Relaxed structures from a DFT study of these cases:
- the reaction O-H* + HfCp(NMe2)3 → O-Hf(NMe2)3* + CpH (HfCp(NMe2)3 = (cyclopentadienyl)tris(dimethylamido)hafnium) on hydroxylated monoclinic ZrO2(-111), with 4.5 bridging OH per nm²
- the reaction O-H* + HfCp(NMe2)3 → O-Hf(C5H5)(NMe2)2* + HNMe2 (HfCp(NMe2)3 = (cyclopentadienyl)tris(dimethylamido)hafnium) on hydroxylated monoclinic ZrO2(-111), with 4.5 bridging OH per nm²
- (cyclopentadienyl)tris(dimethylamido)hafnium adsorbed on hydroxylated monoclinic ZrO2(-111), with 4.5 bridging OH per nm²

They can include metastable forms and reference structures, such as a clean host or a free molecule. Learned potentials proposed many of the starting structures, and made any amorphous part.

A slab (C11H35HfN3O78Zr36), relaxed in r2SCAN+rVV10 with the first 45 atoms held:
164
Lattice="11.9703 0 0 -4.9808 11.1149 0 0 0 32.5" pbc="T T F"
H 0.136 2.003 6.001
H 6.455 5.707 6.001
H 0.808 9.414 6
H 7.439 2.71 6.131
H 1.79 6.416 6.131
H -3.862 10.115 6.135
O -0.314 2.757 6.399
O 6.005 6.461 6.4
O 0.357 10.167 6.4
O 7.946 3.331 6.665
O 2.297 7.037 6.664
O -3.355 10.739 6.665
O 10.665 0.424 7.316
O 5.014 4.129 7.315
O -0.636 7.834 7.316
O 4.15 0.677 7.63
O 8.146 0.699 7.563
Zr 9.684 2.355 7.648
O -1.501 4.382 7.631
O 2.496 4.404 7.561
Zr 4.033 6.059 7.648
O -3.154 8.109 7.562
O 4.819 8.087 7.63
Zr -1.617 9.764 7.648
Zr 3.741 2.632 8.046
Zr -1.91 6.337 8.046
Zr 4.411 10.042 8.046
Zr 6.226 0.108 8.101
Zr 0.575 3.813 8.1
Zr 6.894 7.518 8.101
O 1.75 2.014 8.175
O 8.07 5.719 8.178
O 2.42 9.424 8.178
Zr 0.501 0.4 8.405
Zr 6.821 4.106 8.405
Zr 1.17 7.811 8.405
O 5.89 2.14 8.743
O 0.24 5.845 8.743
O 6.559 9.55 8.743
O -0.659 2.231 9.026
O 5.661 5.936 9.027
O 0.01 9.641 9.027
O 8.57 3.07 9.241
O 2.919 6.775 9.241
O -2.731 10.48 9.24
O 3.799 3.016 9.986
O -1.854 6.719 9.992
O 4.467 10.42 9.988
O 6.686 0.194 10.315
O 1.031 3.905 10.318
O 7.359 7.606 10.323
O 0.241 0.313 10.545
O 6.562 4.02 10.546
O 0.91 7.726 10.545
Zr 5.563 2.03 10.844
Zr 6.233 9.439 10.844
Zr -0.097 5.742 10.856
O 4.245 0.466 11.003
O -1.407 4.169 11.017
O 4.918 7.873 11.009
Zr -0.284 2.342 11.167
Zr 6.04 6.047 11.171
Zr 0.386 9.75 11.167
Zr 8.618 3.553 11.264
Zr 2.971 7.261 11.258
Zr -2.681 10.971 11.257
O 9.74 1.722 11.414
O 4.095 5.431 11.421
O -1.559 9.141 11.421
Zr 8.425 0.158 11.584
Zr 2.774 3.865 11.579
Zr -2.864 7.565 11.6
O 1.775 1.881 11.873
O 8.096 5.578 11.89
O 2.448 9.283 11.88
O 7.299 1.989 12.112
O 1.656 5.703 12.106
O -3.995 9.405 12.116
O 4.539 2.878 12.441
O 5.208 10.287 12.441
O -1.111 6.591 12.46
O -0.231 2.82 13.193
O 6.089 6.539 13.2
O 0.458 10.27 13.186
O 8.988 3.642 13.393
O 3.349 7.368 13.396
O -2.312 11.097 13.388
O 8.098 0.046 13.691
O 2.448 3.754 13.681
O -3.212 7.455 13.71
Zr 1.522 1.786 14.015
Zr 7.846 5.477 14.025
Zr 2.199 9.189 14.014
O 0.934 7.593 14.247
O 0.264 0.18 14.253
Zr 7.766 2.081 14.333
O 6.585 3.878 14.261
Zr 2.108 5.791 14.31
Zr -3.542 9.501 14.308
Zr 4.598 3.263 14.379
Zr -1.06 6.972 14.429
Zr 5.267 10.667 14.381
O -1.463 8.968 14.725
O 9.836 1.508 14.806
Zr -1.351 3.539 14.785
O 0.199 5.174 14.81
O 4.183 5.221 14.809
Zr 4.972 7.241 14.789
Zr -0.681 10.966 14.765
O 5.841 1.49 14.872
O 6.509 8.903 14.871
O 3.319 1.769 15.121
O -2.328 5.441 15.091
O 3.988 9.167 15.123
O 0.395 2.564 15.769
O 6.717 6.265 15.769
O 1.05 9.952 15.762
O 8.651 3.137 16.038
O 2.973 6.843 16.042
O -2.672 10.542 16.034
H 0.912 3.205 16.267
H 7.254 6.885 16.276
H 1.552 10.57 16.306
H 1.851 0.184 16.419
H 8.213 3.9 16.431
H 2.54 7.627 16.399
H 0.102 8.022 16.686
C -0.591 7.351 17.185
H -2.421 8.615 17.286
C -1.929 7.688 17.549
H 0.64 5.558 17.658
C -0.299 6.083 17.748
H -0.318 11.041 17.889
C -2.446 6.629 18.323
C -1.443 5.637 18.443
H -1.721 10.303 18.669
H 1.946 10.483 18.702
H 8.537 6.584 18.759
H 2.253 7.009 18.762
C -0.709 10.67 18.853
H -1.535 4.698 18.972
N 0.139 9.644 19.42
H 4.197 0.425 19.522
C 1.476 10.151 19.643
H 2.483 5.502 19.66
Hf -0.52 7.734 19.68
C 2.305 6.584 19.769
H 2.11 9.384 20.088
H 3.195 7.011 20.254
H 1.466 11.021 20.316
N 1.107 6.868 20.532
H -2.4 5.858 21.172
N -1.821 7.883 21.236
H 8.257 6.981 21.57
H -1.505 9.922 21.619
C -2.638 6.782 21.703
H 1.359 5.253 21.88
C 1.212 6.344 21.879
H -3.179 9.382 21.866
C -2.122 9.096 21.973
H 0.309 6.57 22.447
H 2.069 6.784 22.41
H -2.476 6.594 22.775
H -1.93 8.965 23.048

A slab (H12O78Zr36), relaxed in r2SCAN+rVV10 with the first 45 atoms held:
126
Lattice="11.9703 0 0 -4.9808 11.1149 0 0 0 32.5" pbc="T T F"
H 0.136 2.003 6.001
H 6.455 5.707 6.001
H 0.808 9.414 6
H 7.439 2.711 6.131
H 1.79 6.416 6.131
H -3.862 10.115 6.135
O -0.314 2.757 6.399
O 6.005 6.461 6.4
O 0.357 10.167 6.4
O 7.946 3.331 6.665
O 2.297 7.037 6.664
O -3.355 10.739 6.665
O 10.665 0.424 7.316
O 5.014 4.129 7.315
O -0.636 7.834 7.316
O 4.149 0.677 7.63
O 8.146 0.699 7.563
Zr 9.684 2.355 7.648
O -1.501 4.382 7.631
O 2.496 4.404 7.561
Zr 4.033 6.059 7.648
O -3.155 8.109 7.562
O 4.819 8.087 7.63
Zr -1.617 9.764 7.648
Zr 3.741 2.632 8.046
Zr -1.91 6.337 8.046
Zr 4.411 10.042 8.046
Zr 6.226 0.108 8.101
Zr 0.575 3.813 8.1
Zr 6.894 7.518 8.101
O 1.751 2.014 8.175
O 8.07 5.719 8.178
O 2.42 9.424 8.178
Zr 0.501 0.4 8.405
Zr 6.821 4.106 8.405
Zr 1.17 7.811 8.405
O 5.89 2.14 8.743
O 0.24 5.845 8.743
O 6.559 9.55 8.743
O -0.659 2.231 9.026
O 5.661 5.936 9.027
O 0.01 9.641 9.027
O 8.57 3.07 9.241
O 2.919 6.775 9.241
O -2.731 10.48 9.241
O 3.79 2.998 10
O -1.847 6.727 9.99
O 4.459 10.424 9.979
O 6.677 0.2 10.308
O 1.04 3.892 10.333
O 7.349 7.589 10.303
O 0.247 0.325 10.54
O 6.563 4.02 10.547
O 0.913 7.718 10.542
Zr 5.553 2.029 10.85
Zr 6.232 9.437 10.838
Zr -0.092 5.738 10.86
O 4.241 0.461 11.042
O -1.4 4.178 11.022
O 4.92 7.872 11.041
Zr 0.399 9.738 11.127
Zr -0.278 2.338 11.176
Zr 6.042 6.037 11.171
Zr 8.619 3.566 11.258
Zr 2.974 7.247 11.258
Zr -2.693 10.95 11.286
O 9.736 1.746 11.405
O 4.083 5.417 11.405
O -1.542 9.142 11.444
Zr 8.427 0.174 11.572
Zr 2.774 3.849 11.612
Zr -2.878 7.579 11.58
O 1.778 1.848 11.927
O 8.109 5.592 11.887
O 2.462 9.277 11.864
O 7.302 2.003 12.112
O 1.653 5.69 12.128
O -4.01 9.396 12.06
O 5.231 10.372 12.404
O 4.549 2.88 12.47
O -1.099 6.62 12.456
O 0.5 10.28 13.138
O -0.225 2.812 13.202
O 6.077 6.449 13.192
O 8.99 3.674 13.396
O 3.341 7.359 13.396
O -2.386 11.024 13.488
O 8.101 0.045 13.672
O 2.437 3.725 13.725
O -3.176 7.482 13.689
Zr 7.831 5.49 14.034
Zr 2.234 9.173 14.012
Zr 1.508 1.762 14.076
Zr 7.801 2.1 14.327
O 6.595 3.881 14.332
Zr 2.095 5.778 14.342
O 0.926 7.613 14.257
Zr 4.596 3.244 14.416
Zr -1.068 7.027 14.401
Zr -3.599 9.423 14.432
Zr 5.241 10.659 14.352
O 0.272 0.15 14.525
O 6.352 8.833 14.555
Zr -0.555 10.958 14.662
O 5.875 1.485 14.849
O 9.831 1.523 14.789
Zr -1.345 3.587 14.783
O 0.157 5.227 14.799
O 4.18 5.196 14.804
Zr 4.96 7.24 14.774
O -1.462 9.059 14.93
O 3.339 1.671 15.133
O -2.327 5.51 15.109
O 3.96 9.197 15.157
O 1.103 9.985 15.73
O 0.36 2.631 15.774
O 6.75 6.37 15.753
O 8.711 3.17 16.037
O 2.988 6.845 16.019
H 7.303 7.038 16.189
H 1.626 10.608 16.245
H 0.123 1.897 16.351
H 8.27 3.923 16.446
H 2.54 7.594 16.426
O -3.646 9.187 16.438
H 7.494 9.337 16.897

A slab (C6H29HfN3O78Zr36), relaxed in r2SCAN+rVV10 with the first 45 atoms held:
153
Lattice="11.9703 0 0 -4.9808 11.1149 0 0 0 32.5" pbc="T T F"
H 0.136 2.003 6.001
H 6.455 5.707 6.001
H 0.808 9.414 6
H 7.439 2.711 6.131
H 1.79 6.416 6.131
H -3.862 10.115 6.135
O -0.314 2.757 6.399
O 6.005 6.461 6.4
O 0.357 10.167 6.4
O 7.946 3.331 6.665
O 2.297 7.037 6.664
O -3.355 10.739 6.665
O 10.665 0.424 7.316
O 5.014 4.129 7.315
O -0.636 7.834 7.316
O 4.149 0.677 7.63
O 8.146 0.699 7.563
Zr 9.684 2.355 7.648
O -1.501 4.382 7.631
O 2.496 4.404 7.561
Zr 4.033 6.059 7.648
O -3.155 8.109 7.562
O 4.819 8.087 7.63
Zr -1.617 9.764 7.648
Zr 3.741 2.632 8.046
Zr -1.91 6.337 8.046
Zr 4.411 10.042 8.046
Zr 6.226 0.108 8.101
Zr 0.575 3.813 8.1
Zr 6.894 7.518 8.101
O 1.751 2.014 8.175
O 8.07 5.719 8.178
O 2.42 9.424 8.178
Zr 0.501 0.4 8.405
Zr 6.821 4.106 8.405
Zr 1.17 7.811 8.405
O 5.89 2.14 8.743
O 0.24 5.845 8.743
O 6.559 9.55 8.743
O -0.659 2.231 9.026
O 5.661 5.936 9.027
O 0.01 9.641 9.027
O 8.57 3.07 9.241
O 2.919 6.775 9.241
O -2.731 10.48 9.241
O 3.786 2.987 9.994
O -1.85 6.722 9.995
O 4.461 10.417 9.978
O 6.67 0.197 10.308
O 1.037 3.889 10.338
O 7.357 7.593 10.315
O 0.251 0.316 10.541
O 6.565 4.022 10.544
O 0.913 7.725 10.547
Zr 5.556 2.029 10.841
Zr 6.236 9.433 10.839
Zr -0.106 5.75 10.884
O -1.401 4.17 11.027
O 4.921 7.878 11.043
O 4.245 0.461 11.078
Zr -0.279 2.332 11.162
Zr 6.045 6.042 11.16
Zr 2.97 7.251 11.249
Zr 0.397 9.745 11.167
Zr 8.62 3.56 11.254
Zr -2.685 10.939 11.288
O 9.732 1.742 11.384
O 4.078 5.423 11.385
O -1.549 9.141 11.436
Zr 8.427 0.174 11.562
Zr 2.771 3.859 11.594
Zr -2.843 7.558 11.609
O 1.783 1.831 11.926
O 8.115 5.587 11.893
O 2.461 9.286 11.858
O 7.291 1.994 12.106
O 1.656 5.702 12.129
O -4.005 9.391 12.087
O 4.56 2.91 12.441
O 5.235 10.394 12.396
O -1.085 6.609 12.482
O -0.236 2.774 13.191
O 6.064 6.425 13.176
O 0.453 10.192 13.206
O 8.967 3.626 13.381
O 3.321 7.36 13.387
O -2.394 11 13.545
O 8.092 0.043 13.665
O 2.417 3.733 13.69
O -3.144 7.482 13.725
Zr 7.812 5.48 14.015
Zr 2.201 9.169 13.995
Zr 1.495 1.76 14.054
Zr 7.802 2.087 14.319
Zr 2.098 5.772 14.324
O 0.93 7.584 14.35
Zr 5.217 10.649 14.349
Zr 4.598 3.272 14.374
O 6.6 3.879 14.357
O 6.327 8.824 14.44
Zr -3.672 9.411 14.38
Zr -1.052 6.961 14.541
O 0.26 0.14 14.58
O 9.826 1.51 14.792
Zr -1.355 3.552 14.765
O 0.165 5.167 14.79
O 4.169 5.2 14.765
Zr 4.947 7.241 14.761
Zr -0.564 11.05 14.803
O 5.859 1.495 14.854
O -2.353 5.424 15.037
O 3.33 1.756 15.068
O -1.469 9.069 15.093
O 3.955 9.193 15.152
O 6.746 6.409 15.736
O 1.193 10.009 15.723
O 0.337 2.6 15.782
O 8.685 3.124 16.048
O 3.076 6.836 16.019
H 7.25 7.146 16.127
H 1.745 10.623 16.214
H 0.034 1.814 16.252
H 8.22 3.878 16.426
H 2.668 7.623 16.395
O -3.753 8.948 16.402
H 1.801 0.469 16.968
N -1.032 7.048 16.962
H 0.723 8.227 17.04
Hf -2.022 8.952 17.198
N -1.156 10.957 17.172
H 0.99 6.505 17.338
H 2.904 1.754 17.441
H 9.322 5.776 17.439
H -1.059 4.991 17.481
C 0.297 7.336 17.516
C 2.684 0.692 17.575
C -1.602 5.923 17.703
H 5.417 1.127 17.772
H 0.731 10.512 18.04
C 4.947 0.175 18.059
H 2.421 0.509 18.625
H 0.255 7.49 18.605
H -1.536 6.097 18.785
H 7.51 8.376 18.866
H 4.604 0.279 19.095
N -2.427 8.791 19.215
C -3.755 8.448 19.696
H -0.505 9.176 19.991
H 8.215 7.485 20.229
C -1.51 8.912 20.328
H 7.834 9.205 20.399
H -1.431 7.973 20.899
H -1.834 9.689 21.039

A slab (C6H29HfN3O78Zr36), relaxed in r2SCAN+rVV10 with the first 45 atoms held:
153
Lattice="11.9703 0 0 -4.9808 11.1149 0 0 0 32.5" pbc="T T F"
H 0.136 2.003 6.001
H 6.455 5.707 6.001
H 0.808 9.414 6
H 7.439 2.71 6.131
H 1.79 6.416 6.131
H -3.862 10.115 6.135
O -0.314 2.757 6.399
O 6.005 6.461 6.4
O 0.357 10.167 6.4
O 7.946 3.331 6.665
O 2.297 7.037 6.664
O -3.355 10.739 6.665
O 10.665 0.424 7.316
O 5.014 4.129 7.315
O -0.636 7.834 7.316
O 4.15 0.677 7.63
O 8.146 0.699 7.563
Zr 9.684 2.355 7.648
O -1.501 4.382 7.631
O 2.496 4.404 7.561
Zr 4.033 6.059 7.648
O -3.154 8.109 7.562
O 4.819 8.087 7.63
Zr -1.617 9.764 7.648
Zr 3.741 2.632 8.046
Zr -1.91 6.337 8.046
Zr 4.411 10.042 8.046
Zr 6.226 0.108 8.101
Zr 0.575 3.813 8.1
Zr 6.894 7.518 8.101
O 1.75 2.014 8.175
O 8.07 5.719 8.178
O 2.42 9.424 8.178
Zr 0.501 0.4 8.405
Zr 6.821 4.106 8.405
Zr 1.17 7.811 8.405
O 5.89 2.14 8.743
O 0.24 5.845 8.743
O 6.559 9.55 8.743
O -0.659 2.231 9.026
O 5.661 5.936 9.027
O 0.01 9.641 9.027
O 8.57 3.07 9.241
O 2.919 6.775 9.241
O -2.731 10.48 9.241
O 3.786 2.987 9.994
O -1.85 6.723 9.995
O 4.461 10.417 9.978
O 6.67 0.197 10.308
O 1.037 3.889 10.338
O 7.357 7.593 10.315
O 0.25 0.316 10.541
O 6.565 4.022 10.544
O 0.913 7.725 10.547
Zr 5.556 2.029 10.841
Zr 6.236 9.433 10.839
Zr -0.106 5.75 10.884
O -1.402 4.17 11.026
O 4.921 7.879 11.042
O 4.245 0.461 11.079
Zr -0.279 2.332 11.162
Zr 6.045 6.042 11.16
Zr 2.97 7.252 11.248
Zr 0.397 9.745 11.167
Zr 8.62 3.56 11.254
Zr -2.685 10.939 11.288
O 9.732 1.742 11.384
O 4.078 5.423 11.385
O -1.549 9.141 11.437
Zr 8.426 0.174 11.562
Zr 2.771 3.86 11.594
Zr -2.843 7.559 11.609
O 1.783 1.831 11.926
O 8.115 5.587 11.893
O 2.461 9.286 11.858
O 7.291 1.994 12.106
O 1.656 5.702 12.128
O -4.005 9.392 12.087
O 4.56 2.911 12.441
O 5.235 10.394 12.395
O -1.085 6.609 12.483
O -0.236 2.775 13.191
O 6.064 6.425 13.176
O 0.453 10.191 13.206
O 8.967 3.626 13.381
O 3.321 7.36 13.386
O -2.394 11 13.546
O 8.092 0.042 13.665
O 2.416 3.734 13.689
O -3.144 7.482 13.725
Zr 7.813 5.48 14.015
Zr 2.201 9.168 13.995
Zr 1.496 1.761 14.054
Zr 7.803 2.087 14.319
Zr 2.098 5.772 14.323
O 0.93 7.584 14.349
Zr 5.217 10.649 14.349
Zr 4.598 3.273 14.373
O 6.6 3.879 14.358
O 6.328 8.825 14.439
Zr -3.671 9.412 14.38
Zr -1.053 6.962 14.54
O 0.26 0.14 14.578
O 9.826 1.51 14.791
Zr -1.355 3.552 14.765
O 0.165 5.168 14.791
O 4.169 5.2 14.764
Zr 4.948 7.242 14.76
Zr -0.564 11.05 14.804
O 5.86 1.494 14.854
O -2.353 5.424 15.036
O 3.33 1.757 15.066
O -1.47 9.068 15.093
O 3.956 9.193 15.152
O 6.746 6.408 15.736
O 1.193 10.006 15.723
O 0.337 2.6 15.782
O 8.687 3.124 16.047
O 3.078 6.836 16.019
H 7.248 7.145 16.13
H 1.745 10.62 16.216
H 0.033 1.814 16.251
H 8.223 3.879 16.426
H 2.671 7.623 16.397
O -3.754 8.954 16.404
H 1.81 0.488 16.959
N -1.034 7.047 16.968
H 0.735 8.205 17.045
Hf -2.023 8.952 17.198
N -1.155 10.957 17.166
H 0.985 6.474 17.314
H 2.921 1.759 17.45
H 9.31 5.786 17.439
H -1.079 4.988 17.479
C 0.304 7.311 17.511
C 2.691 0.697 17.572
C -1.613 5.924 17.705
H 5.42 1.108 17.801
H 0.725 10.487 18.037
C 4.944 0.153 18.066
H 2.423 0.506 18.619
H 0.277 7.449 18.603
H -1.546 6.093 18.787
H 7.481 8.572 18.89
H 4.594 0.237 19.102
N -2.426 8.823 19.219
C -3.775 8.604 19.714
H -0.475 9.073 19.98
H 8.117 7.658 20.27
C -1.496 8.889 20.325
H -4.086 9.407 20.401
H -1.485 7.954 20.908
H -1.755 9.697 21.027

A slab (C9H28HfN2O78Zr36), relaxed in r2SCAN+rVV10 with the first 45 atoms held:
154
Lattice="11.9703 0 0 -4.9808 11.1149 0 0 0 32.5" pbc="T T F"
H 0.136 2.003 6.001
H 6.455 5.707 6.001
H 0.808 9.414 6
H 7.439 2.71 6.131
H 1.79 6.416 6.131
H -3.862 10.115 6.135
O -0.314 2.757 6.399
O 6.005 6.461 6.4
O 0.357 10.167 6.4
O 7.946 3.331 6.665
O 2.297 7.037 6.664
O -3.355 10.739 6.665
O 10.665 0.424 7.316
O 5.014 4.129 7.315
O -0.636 7.834 7.316
O 4.15 0.677 7.63
O 8.146 0.699 7.563
Zr 9.684 2.355 7.648
O -1.501 4.382 7.631
O 2.496 4.404 7.561
Zr 4.033 6.059 7.648
O -3.154 8.109 7.562
O 4.819 8.087 7.63
Zr -1.617 9.764 7.648
Zr 3.741 2.632 8.046
Zr -1.91 6.337 8.046
Zr 4.411 10.042 8.046
Zr 6.226 0.108 8.101
Zr 0.575 3.813 8.1
Zr 6.894 7.518 8.101
O 1.75 2.014 8.175
O 8.07 5.719 8.178
O 2.42 9.424 8.178
Zr 0.501 0.4 8.405
Zr 6.821 4.106 8.405
Zr 1.17 7.811 8.405
O 5.89 2.14 8.743
O 0.24 5.845 8.743
O 6.559 9.55 8.743
O -0.659 2.231 9.026
O 5.661 5.936 9.027
O 0.01 9.641 9.027
O 8.57 3.07 9.241
O 2.919 6.775 9.241
O -2.731 10.48 9.24
O 3.785 2.985 9.994
O -1.849 6.719 9.998
O 4.46 10.42 9.975
O 6.668 0.199 10.306
O 1.037 3.888 10.344
O 7.357 7.588 10.313
O 0.249 0.316 10.54
O 6.567 4.024 10.544
O 0.913 7.726 10.546
Zr 5.555 2.029 10.838
Zr 6.236 9.433 10.838
Zr -0.108 5.753 10.891
O -1.4 4.17 11.028
O 4.921 7.878 11.04
O 4.247 0.459 11.083
Zr -0.279 2.331 11.163
Zr 6.047 6.042 11.159
Zr 2.971 7.255 11.244
Zr 0.395 9.746 11.171
Zr 8.621 3.563 11.254
Zr -2.683 10.932 11.284
O 9.732 1.745 11.384
O 4.076 5.425 11.384
O -1.547 9.135 11.428
Zr 8.426 0.178 11.556
Zr 2.773 3.86 11.595
Zr -2.838 7.555 11.611
O 1.786 1.821 11.931
O 8.12 5.589 11.896
O 2.454 9.293 11.856
O 7.289 1.998 12.103
O 1.659 5.707 12.129
O -4 9.386 12.07
O 4.56 2.913 12.437
O 5.221 10.392 12.388
O -1.077 6.608 12.496
O -0.244 2.774 13.197
O 6.071 6.42 13.175
O 0.427 10.171 13.225
O 8.963 3.631 13.382
O 3.329 7.37 13.38
O -2.366 10.963 13.557
O 8.086 0.049 13.659
O 2.416 3.736 13.689
O -3.123 7.491 13.733
Zr 1.492 1.741 14.048
Zr 7.819 5.479 14.016
Zr 2.206 9.177 13.99
Zr 7.789 2.089 14.315
Zr 2.108 5.785 14.306
O 0.931 7.595 14.339
Zr 5.215 10.658 14.342
Zr 4.593 3.267 14.368
O 6.595 3.884 14.351
O 6.316 8.828 14.406
Zr -3.676 9.415 14.375
O 0.247 0.148 14.49
Zr -1.047 6.975 14.57
O 9.817 1.524 14.778
Zr -1.362 3.528 14.774
O 0.192 5.19 14.847
O 4.167 5.198 14.766
Zr 4.955 7.249 14.753
Zr -0.573 11.024 14.838
O 5.846 1.498 14.861
O -2.337 5.415 15.039
O 3.323 1.745 15.061
O -1.48 9.051 15.245
O 3.957 9.202 15.153
O 6.754 6.421 15.735
O 1.222 10.032 15.711
O 0.387 2.609 15.771
O 8.66 3.122 16.047
O 3.092 6.851 16.015
H 7.257 7.167 16.112
H 0.892 3.294 16.221
H 1.777 10.628 16.22
O -3.802 8.986 16.345
H 8.18 3.873 16.416
H 2.704 7.655 16.374
H 0.621 8.399 16.924
N -1.011 7.04 16.999
H 1.894 0.76 17.114
H -0.567 4.998 17.245
H 1.071 6.718 17.198
N -1.175 10.933 17.245
Hf -2.145 8.912 17.321
H 3.241 1.865 17.373
C 0.323 7.48 17.437
H -2.277 5.412 17.452
C 2.851 0.875 17.628
C -1.263 5.754 17.64
H 5.593 0.907 17.65
C 5.019 0.055 18.045
H 0.689 10.297 18.063
H 0.372 7.636 18.525
H 6.923 8.271 18.598
H 2.664 0.86 18.707
H -1.095 5.8 18.723
C 7.89 8.472 19.029
H 4.766 0.304 19.081
H 8.77 6.452 19.197
H -4.075 10.683 19.176
C -3.09 7.518 19.304
C -3.555 9.747 19.308
C -1.945 8.199 19.795
C -2.237 9.576 19.801
H -1.032 7.743 20.145
H -1.583 10.357 20.154

A slab (C9H28HfN2O78Zr36), relaxed in r2SCAN+rVV10 with the first 45 atoms held:
154
Lattice="11.9703 0 0 -4.9808 11.1149 0 0 0 32.5" pbc="T T F"
H 0.136 2.003 6.001
H 6.455 5.707 6.001
H 0.808 9.414 6
H 7.439 2.71 6.131
H 1.79 6.416 6.131
H -3.862 10.115 6.135
O -0.314 2.757 6.399
O 6.005 6.461 6.4
O 0.357 10.167 6.4
O 7.946 3.331 6.665
O 2.297 7.037 6.664
O -3.355 10.739 6.665
O 10.665 0.424 7.316
O 5.014 4.129 7.315
O -0.636 7.834 7.316
O 4.15 0.677 7.63
O 8.146 0.699 7.563
Zr 9.684 2.355 7.648
O -1.501 4.382 7.631
O 2.496 4.404 7.561
Zr 4.033 6.059 7.648
O -3.154 8.109 7.562
O 4.819 8.087 7.63
Zr -1.617 9.764 7.648
Zr 3.741 2.632 8.046
Zr -1.91 6.337 8.046
Zr 4.411 10.042 8.046
Zr 6.226 0.108 8.101
Zr 0.575 3.813 8.1
Zr 6.894 7.518 8.101
O 1.75 2.014 8.175
O 8.07 5.719 8.178
O 2.42 9.424 8.178
Zr 0.501 0.4 8.405
Zr 6.821 4.106 8.405
Zr 1.17 7.811 8.405
O 5.89 2.14 8.743
O 0.24 5.845 8.743
O 6.559 9.55 8.743
O -0.659 2.231 9.026
O 5.661 5.936 9.027
O 0.01 9.641 9.027
O 8.57 3.07 9.241
O 2.919 6.775 9.241
O -2.731 10.48 9.24
O 3.785 2.983 9.996
O -1.85 6.72 9.996
O 4.459 10.419 9.975
O 6.668 0.199 10.308
O 1.038 3.886 10.343
O 7.356 7.588 10.312
O 0.25 0.318 10.539
O 6.567 4.023 10.544
O 0.913 7.725 10.547
Zr 5.556 2.029 10.84
Zr 6.236 9.433 10.837
Zr -0.107 5.753 10.89
O -1.401 4.172 11.027
O 4.92 7.879 11.045
O 4.248 0.459 11.087
Zr -0.277 2.331 11.162
Zr 6.047 6.042 11.158
Zr 2.971 7.252 11.246
Zr 0.395 9.746 11.17
Zr 8.622 3.563 11.253
Zr -2.685 10.933 11.286
O 9.732 1.747 11.384
O 4.077 5.423 11.381
O -1.548 9.138 11.427
Zr 8.427 0.179 11.557
Zr 2.773 3.858 11.597
Zr -2.84 7.558 11.609
O 1.786 1.821 11.934
O 8.119 5.589 11.897
O 2.455 9.291 11.858
O 7.29 1.997 12.106
O 1.658 5.701 12.132
O -4.003 9.39 12.071
O 4.562 2.914 12.44
O 5.231 10.401 12.387
O -1.08 6.614 12.49
O -0.235 2.779 13.19
O 6.068 6.418 13.175
O 0.425 10.163 13.226
O 8.967 3.63 13.384
O 3.321 7.361 13.383
O -2.381 10.967 13.558
O 8.089 0.045 13.658
O 2.416 3.727 13.694
O -3.124 7.496 13.729
Zr 7.814 5.481 14.016
Zr 2.203 9.168 13.99
Zr 1.497 1.753 14.053
Zr 7.797 2.086 14.321
Zr 2.1 5.773 14.319
Zr 5.212 10.65 14.34
Zr 4.597 3.263 14.374
O 6.599 3.88 14.359
O 0.931 7.586 14.353
O 6.317 8.826 14.404
Zr -3.676 9.416 14.384
O 0.252 0.148 14.562
Zr -1.056 6.977 14.562
O 9.821 1.513 14.793
Zr -1.355 3.555 14.76
O 0.166 5.174 14.789
O 4.169 5.194 14.759
Zr 4.951 7.244 14.752
Zr -0.568 11.02 14.838
O 5.855 1.493 14.865
O -2.353 5.432 15.045
O 3.331 1.734 15.06
O -1.481 9.053 15.243
O 3.957 9.196 15.151
O 6.748 6.42 15.736
O 1.226 10.029 15.708
O 0.334 2.594 15.781
O 8.676 3.127 16.05
O 3.097 6.844 16.015
H 7.253 7.163 16.117
H 0.016 1.801 16.227
H 1.78 10.629 16.213
H 8.197 3.879 16.417
H 2.705 7.644 16.38
O -3.794 8.98 16.355
H 0.642 8.385 16.908
N -0.996 7.033 16.988
H 1.926 0.742 17.135
H -0.54 4.99 17.227
H 1.081 6.7 17.197
Hf -2.129 8.902 17.321
N -1.148 10.921 17.251
H 3.264 1.857 17.371
H -2.256 5.397 17.433
C 0.338 7.471 17.426
C 2.887 0.867 17.64
C -1.242 5.739 17.623
H 5.628 0.883 17.653
C 5.049 0.035 18.048
H 0.712 10.273 18.066
H 0.386 7.632 18.514
H 6.929 8.343 18.617
H 2.709 0.857 18.721
H -1.079 5.783 18.706
C 7.907 8.5 19.043
H 4.798 0.287 19.085
H 8.726 6.447 19.138
C -3.101 7.506 19.278
C -3.492 9.748 19.349
H -3.986 10.702 19.258
C -1.93 8.137 19.775
C -2.174 9.522 19.82
H -1.028 7.642 20.1
H -1.49 10.271 20.184
